Relaxed structures: Pbam Ca2SnO4(010) on P63/mmc MoS2(0001)

1 cell of Ca2SnO4(010) on 2 of MoS2(0001), with [001] along [11-20]; the film is strained by −2.9% and −4.3% in the plane and +3.9% along its normal. The learned potential PET-MAD placed the film on the substrate, for up to three pairs of terminations. DFT then relaxed up to 6 Å on each side of the interface, with the rest of the substrate held and the rest of the film rigid, and the same atoms of each slab alone.

The interface (8 Ca, 8 Mo, 16 O, 16 S and 4 Sn atoms), relaxed in r2SCAN+rVV10:
52
Lattice="3.1748 0 0 0 5.4989 0 0 0 56" pbc="T T F"
S 1.586 0.918 6.574
S 3.174 3.667 6.574
Mo 3.173 1.833 8.129
Mo 1.585 4.583 8.129
S 1.585 0.918 9.685
S 3.173 3.668 9.685
S 0 1.833 12.735
S 1.587 4.582 12.735
Mo 1.587 0.916 14.29
Mo 0 3.666 14.29
S 0 1.833 15.846
S 1.587 4.582 15.846
S 1.587 0.916 18.936
S 0 3.666 18.936
Mo 0 1.833 20.492
Mo 1.587 4.582 20.492
S 1.587 0.916 22.047
S 0 3.666 22.047
S 0.011 1.804 25.149
S 1.599 4.568 25.123
Mo 1.599 0.876 26.701
Mo 0.011 3.662 26.68
S 0.012 1.828 28.243
S 1.599 4.545 28.26
Ca 1.601 1.028 30.802
O 0.014 5.006 30.835
O 0.014 2.264 31.966
Ca 1.602 3.936 32.101
O 1.602 0.271 33.451
Sn 0.014 1.562 33.892
O 1.602 2.863 34.329
Ca 1.602 4.677 35.69
O 0.014 0.835 35.795
O 0.015 3.582 36.997
Ca 1.601 1.927 37.107
O 1.602 0.1 38.467
Sn 0.015 4.3 38.909
O 1.6 3.001 39.353
Ca 1.601 1.173 40.712
O 0.014 5.018 40.821
O 0.013 2.268 42.026
Ca 1.602 3.922 42.134
O 1.601 0.251 43.494
Sn 0.014 1.549 43.938
O 1.602 2.853 44.344
Ca 1.601 4.667 45.681
O 0.012 0.828 45.853
O 0.013 3.561 46.979
Ca 1.601 1.913 47.214
O 1.602 0.117 48.542
Sn 0.014 4.315 48.849
O 1.601 3.166 49.442

The strained slab of Pbam Ca2SnO4(010) alone (8 Ca, 16 O and 4 Sn atoms), relaxed in r2SCAN+rVV10:
28
Lattice="3.1748 0 0 0 5.4989 0 0 0 32" pbc="T T F"
Ca 1.602 0.973 6.71
O 0.015 4.991 6.706
O 0.015 2.244 7.832
Ca 1.602 3.916 7.964
O 1.602 0.258 9.32
Sn 0.014 1.55 9.762
O 1.602 2.85 10.199
Ca 1.601 4.667 11.558
O 0.014 0.824 11.666
O 0.014 3.574 12.865
Ca 1.601 1.919 12.975
O 1.602 0.092 14.335
Sn 0.014 4.292 14.777
O 1.6 2.993 15.221
Ca 1.6 1.165 16.58
O 0.013 5.01 16.689
O 0.013 2.26 17.895
Ca 1.601 3.914 18.003
O 1.6 0.243 19.363
Sn 0.013 1.541 19.806
O 1.601 2.845 20.212
Ca 1.6 4.659 21.549
O 0.012 0.82 21.721
O 0.012 3.553 22.848
Ca 1.6 1.905 23.082
O 1.601 0.109 24.41
Sn 0.013 4.307 24.717
O 1.6 3.158 25.31

The interface (8 Ca, 8 Mo, 16 O, 16 S and 4 Sn atoms), relaxed in r2SCAN+rVV10:
52
Lattice="3.1748 0 0 0 5.4989 0 0 0 56" pbc="T T F"
S 1.586 0.918 6.612
S 3.174 3.667 6.612
Mo 3.173 1.833 8.167
Mo 1.585 4.583 8.167
S 1.585 0.918 9.723
S 3.173 3.668 9.723
S 0 1.833 12.773
S 1.587 4.582 12.773
Mo 1.587 0.916 14.328
Mo 0 3.666 14.328
S 0 1.833 15.884
S 1.587 4.582 15.884
S 1.587 0.916 18.974
S 0 3.666 18.974
Mo 0 1.833 20.53
Mo 1.587 4.582 20.53
S 1.587 0.916 22.085
S 0 3.666 22.085
S 0.003 1.831 25.142
S 1.59 4.561 25.169
Mo 1.59 0.919 26.695
Mo 0.003 3.638 26.724
S 0.003 1.801 28.27
S 1.59 4.593 28.264
O 1.59 2.4 30.7
Ca 0.003 3.835 30.86
O 0.003 0.187 32.103
Sn 1.59 1.504 32.513
O 0.003 2.797 33.016
O 1.59 0.779 34.424
Ca 0.003 4.628 34.352
O 1.59 3.53 35.649
Ca 0.003 1.875 35.738
O 0.002 0.059 37.105
Sn 1.59 4.26 37.548
O 0.004 2.96 37.99
Ca 0.003 1.133 39.35
O 1.59 4.977 39.46
O 1.591 2.227 40.665
Ca 0.003 3.882 40.774
O 0.004 0.21 42.134
Sn 1.591 1.509 42.577
O 0.002 2.808 43.021
Ca 0.002 4.636 44.379
O 1.589 0.785 44.474
O 1.59 3.535 45.692
Ca 0.004 1.889 45.769
O 0.001 0.046 47.089
Sn 1.589 4.255 47.606
O 0.003 2.931 48.015
Ca 0 1.056 49.232
O 1.587 5.162 49.418

The strained slab of Pbam Ca2SnO4(010) alone (8 Ca, 16 O and 4 Sn atoms), relaxed in r2SCAN+rVV10:
28
Lattice="3.1748 0 0 0 5.4989 0 0 0 32" pbc="T T F"
O 1.588 2.41 6.633
Ca 0.001 3.804 6.835
O 0.001 0.186 8.037
Sn 1.589 1.505 8.446
O 0.001 2.796 8.964
Ca 0.002 4.632 10.298
O 1.589 0.782 10.36
O 1.589 3.533 11.589
Ca 0.002 1.879 11.677
O 0.001 0.063 13.044
Sn 1.589 4.263 13.487
O 0.003 2.964 13.93
Ca 0.003 1.136 15.29
O 1.59 4.98 15.399
O 1.59 2.231 16.604
Ca 0.002 3.885 16.713
O 0.003 0.214 18.073
Sn 1.59 1.512 18.516
O 0.001 2.811 18.96
Ca 0.002 4.64 20.318
O 1.589 0.788 20.413
O 1.589 3.538 21.632
Ca 0.003 1.892 21.708
O 0.001 0.05 23.028
Sn 1.589 4.258 23.545
O 0.003 2.934 23.954
Ca 0 1.059 25.171
O 1.586 5.165 25.357

The interface (8 Ca, 8 Mo, 16 O, 16 S and 4 Sn atoms), relaxed in r2SCAN+rVV10:
52
Lattice="3.1748 0 0 0 5.4989 0 0 0 56" pbc="T T F"
S 1.586 0.918 6.716
S 3.174 3.667 6.716
Mo 3.173 1.833 8.272
Mo 1.585 4.583 8.272
S 1.585 0.918 9.827
S 3.173 3.668 9.827
S 0 1.833 12.877
S 1.587 4.582 12.877
Mo 1.587 0.916 14.433
Mo 0 3.666 14.433
S 0 1.833 15.988
S 1.587 4.582 15.988
S 1.587 0.916 19.078
S 0 3.666 19.078
Mo 0 1.833 20.634
Mo 1.587 4.582 20.634
S 1.587 0.916 22.19
S 0 3.666 22.19
S 1.591 4.571 25.248
S 0.004 1.834 25.252
Mo 1.591 0.901 26.794
Mo 0.004 3.67 26.816
S 0.004 1.811 28.342
S 1.591 4.59 28.367
O 1.593 3.098 30.774
Sn 0.005 1.9 31.278
O 1.593 0.602 31.557
Ca 1.593 4.308 32.923
O 0.006 2.643 33.154
O 0.006 5.39 34.281
Ca 1.593 1.554 34.455
O 1.593 3.368 35.787
Sn 0.005 4.668 36.199
O 1.594 0.469 36.641
Ca 1.593 2.297 38.001
O 0.006 3.951 38.111
O 0.006 1.202 39.315
Ca 1.593 5.046 39.425
O 1.594 3.219 40.785
Sn 0.006 1.92 41.228
O 1.592 0.621 41.672
Ca 1.592 4.292 43.03
O 0.005 2.638 43.139
O 0.005 5.387 44.345
Ca 1.593 1.542 44.453
O 1.592 3.365 45.804
Sn 0.005 4.665 46.251
O 1.594 0.463 46.671
Ca 1.593 2.295 48.043
O 0.004 3.97 48.178
O 0.005 1.214 49.297
Ca 1.593 5.234 49.328

The strained slab of Pbam Ca2SnO4(010) alone (8 Ca, 16 O and 4 Sn atoms), relaxed in r2SCAN+rVV10:
28
Lattice="3.1748 0 0 0 5.4989 0 0 0 32" pbc="T T F"
O 1.593 3.053 6.693
Sn 0.006 1.902 7.266
O 1.593 0.605 7.588
Ca 1.593 4.305 8.909
O 0.006 2.655 9.137
O 0.006 5.388 10.272
Ca 1.593 1.551 10.435
O 1.593 3.363 11.775
Sn 0.006 4.666 12.187
O 1.595 0.466 12.629
Ca 1.594 2.294 13.989
O 0.006 3.948 14.099
O 0.007 1.2 15.303
Ca 1.593 5.044 15.413
O 1.595 3.216 16.773
Sn 0.007 1.918 17.215
O 1.592 0.619 17.66
Ca 1.593 4.289 19.018
O 0.006 2.635 19.127
O 0.005 5.384 20.333
Ca 1.594 1.54 20.441
O 1.593 3.363 21.792
Sn 0.006 4.663 22.239
O 1.595 0.46 22.659
Ca 1.593 2.292 24.031
O 0.004 3.968 24.166
O 0.006 1.212 25.284
Ca 1.593 5.232 25.316
